Relaxed structures: CuInSnTe3Se

In CuInSnTe3Se, every Sn atom was replaced by Si, Ge or Pb. Each began in the structure of CuInSnTe3Se, and the atoms and the lattice relaxed within its symmetry.

CuInSnTe3Se (P1), relaxed in r2SCAN (our DFT code):
7
Lattice="-2.9762 3.0595 6.1118 3.0032 -2.9502 6.0677 3.0148 2.9891 -6.0542" pbc="T T T"
Te 1.592 1.266 -1.53
Cu 5.953 0.073 0.059
Te 1.316 4.477 1.662
In 3.072 0.103 2.997
Te 1.453 1.825 4.523
Sn 0.067 0.012 6.119
Se 1.678 -1.419 7.576

CuInSnTe3Se (P1), relaxed in LDA (CP2K):
7
Lattice="-2.9336 3.0039 5.9579 2.9291 -2.9038 5.9033 2.9589 2.9298 -5.9053" pbc="T T T"
Te 1.592 1.185 -1.524
Cu 5.805 0.067 0.05
Te 1.225 4.342 1.638
In 3 0.097 2.913
Te 1.352 1.835 4.347
Sn 0.065 0.006 5.963
Se 1.698 -1.359 7.417

CuInSiTe3Se (P1), relaxed in PBEsol (our DFT code):
7
Lattice="-2.8529 2.9551 5.8981 2.8726 -2.8222 5.8387 2.872 2.842 -5.8284" pbc="T T T"
Te 1.669 1.26 -1.418
Cu 5.685 0.054 0.055
Te 1.281 4.117 1.56
In 2.918 0.102 2.883
Te 1.227 1.708 4.417
Si 0.07 0.018 5.91
Se 1.566 -1.18 7.228

CuInSiTe3Se (P1), relaxed in HSE06 (our DFT code):
7
Lattice="-2.9108 3.002 5.9502 2.94 -2.8595 5.8909 2.9341 2.8832 -5.8762" pbc="T T T"
Te 1.701 1.352 -1.418
Cu 5.825 0.054 0.045
Te 1.393 4.192 1.566
In 2.979 0.108 2.917
Te 1.271 1.671 4.481
Si 0.071 0.022 5.965
Se 1.52 -1.204 7.277

CuInSiTe3Se (P1), relaxed in LDA (CP2K):
7
Lattice="-2.8511 2.9373 5.8511 2.8593 -2.822 5.7951 2.868 2.8396 -5.7905" pbc="T T T"
Te 1.66 1.251 -1.417
Cu 5.658 0.059 0.057
Te 1.278 4.101 1.541
In 2.914 0.099 2.855
Te 1.215 1.687 4.372
Si 0.067 0.004 5.863
Se 1.559 -1.18 7.182

CuInGeTe3Se (P1), relaxed in PBEsol (our DFT code):
7
Lattice="-2.8724 2.9864 5.9236 2.8914 -2.8408 5.8578 2.8912 2.8604 -5.8478" pbc="T T T"
Te 1.646 1.228 -1.453
Cu 5.716 0.051 0.061
Te 1.24 4.188 1.614
In 2.939 0.103 2.892
Te 1.273 1.779 4.385
Ge 0.068 0.038 5.925
Se 1.626 -1.235 7.293

CuInGeTe3Se (P1), relaxed in HSE06 (our DFT code):
7
Lattice="-2.9239 3.0249 5.996 2.9548 -2.8764 5.9345 2.951 2.9039 -5.9188" pbc="T T T"
Te 1.675 1.323 -1.456
Cu 5.85 0.055 0.055
Te 1.363 4.26 1.618
In 3.001 0.111 2.936
Te 1.318 1.729 4.475
Ge 0.067 0.035 6
Se 1.572 -1.256 7.366

CuInGeTe3Se (P1), relaxed in LDA (CP2K):
7
Lattice="-2.873 2.9643 5.8707 2.8746 -2.8405 5.8075 2.8889 2.8572 -5.8061" pbc="T T T"
Te 1.638 1.221 -1.449
Cu 5.688 0.056 0.058
Te 1.241 4.164 1.586
In 2.932 0.101 2.861
Te 1.25 1.751 4.337
Ge 0.065 0.017 5.874
Se 1.613 -1.23 7.239

CuInPbTe3Se (P1), relaxed in PBEsol (our DFT code):
7
Lattice="-2.9925 3.0793 6.029 2.9568 -2.8944 5.9163 3.0356 2.9383 -5.9343" pbc="T T T"
Te 1.576 1.132 -1.54
Cu 5.884 0.069 0.025
Te 1.185 4.469 1.75
In 3.034 0.119 2.932
Te 1.447 2.014 4.282
Pb 0.069 0.09 5.997
Se 1.766 -1.441 7.508

CuInPbTe3Se (P1), relaxed in HSE06 (our DFT code):
7
Lattice="-3.0061 3.1091 6.1426 3.0399 -2.951 6.077 3.0577 3.0028 -6.0604" pbc="T T T"
Te 1.591 1.269 -1.558
Cu 6.03 0.073 0.066
Te 1.334 4.551 1.75
In 3.107 0.118 3.008
Te 1.52 1.903 4.488
Pb 0.069 0.06 6.126
Se 1.703 -1.457 7.628

CuInPbTe3Se (P1), relaxed in LDA (CP2K):
7
Lattice="-2.9644 3.0422 5.9719 2.9397 -2.9057 5.8888 2.9933 2.9356 -5.9015" pbc="T T T"
Te 1.571 1.147 -1.541
Cu 5.831 0.066 0.039
Te 1.184 4.411 1.695
In 3.013 0.104 2.909
Te 1.399 1.934 4.278
Pb 0.07 0.043 5.96
Se 1.749 -1.415 7.456

CuInPbTe3Se (P1), held on the lattice of CuInSnTe3Se, relaxed in r2SCAN (our DFT code):
7
Lattice="-2.9765 3.0591 6.1112 3.0035 -2.9507 6.0675 3.0148 2.9894 -6.054" pbc="T T T"
Te 1.548 1.195 -1.573
Cu 5.941 0.067 0.066
Te 1.237 4.512 1.721
In 3.074 0.098 2.995
Te 1.499 1.914 4.447
Pb 0.077 0.028 6.112
Se 1.754 -1.48 7.635

CuInPbTe3Se (P1), held on the lattice of CuInSnTe3Se, relaxed in PBEsol (our DFT code):
7
Lattice="-2.9408 3.0273 6.006 2.9494 -2.91 5.9492 2.9706 2.9404 -5.9447" pbc="T T T"
Te 1.558 1.107 -1.575
Cu 5.823 0.058 0.054
Te 1.135 4.416 1.735
In 3.017 0.09 2.943
Te 1.432 1.972 4.289
Pb 0.085 0.046 6.006
Se 1.795 -1.44 7.541

CuInPbTe3Se (P1), held on the lattice of CuInSnTe3Se, relaxed in HSE06 (our DFT code):
7
Lattice="-2.981 3.0691 6.1059 3.0175 -2.9413 6.0573 3.0226 2.9831 -6.0391" pbc="T T T"
Te 1.584 1.235 -1.57
Cu 5.971 0.064 0.069
Te 1.292 4.487 1.737
In 3.084 0.106 2.997
Te 1.485 1.887 4.451
Pb 0.073 0.042 6.1
Se 1.716 -1.441 7.614

CuInPbTe3Se (P1), held on the lattice of CuInSnTe3Se, relaxed in LDA (CP2K):
7
Lattice="-2.9334 3.0043 5.9575 2.9293 -2.9049 5.9035 2.9584 2.9306 -5.9053" pbc="T T T"
Te 1.56 1.127 -1.558
Cu 5.789 0.063 0.053
Te 1.16 4.369 1.686
In 3.001 0.091 2.912
Te 1.385 1.91 4.276
Pb 0.079 0.019 5.96
Se 1.763 -1.407 7.474
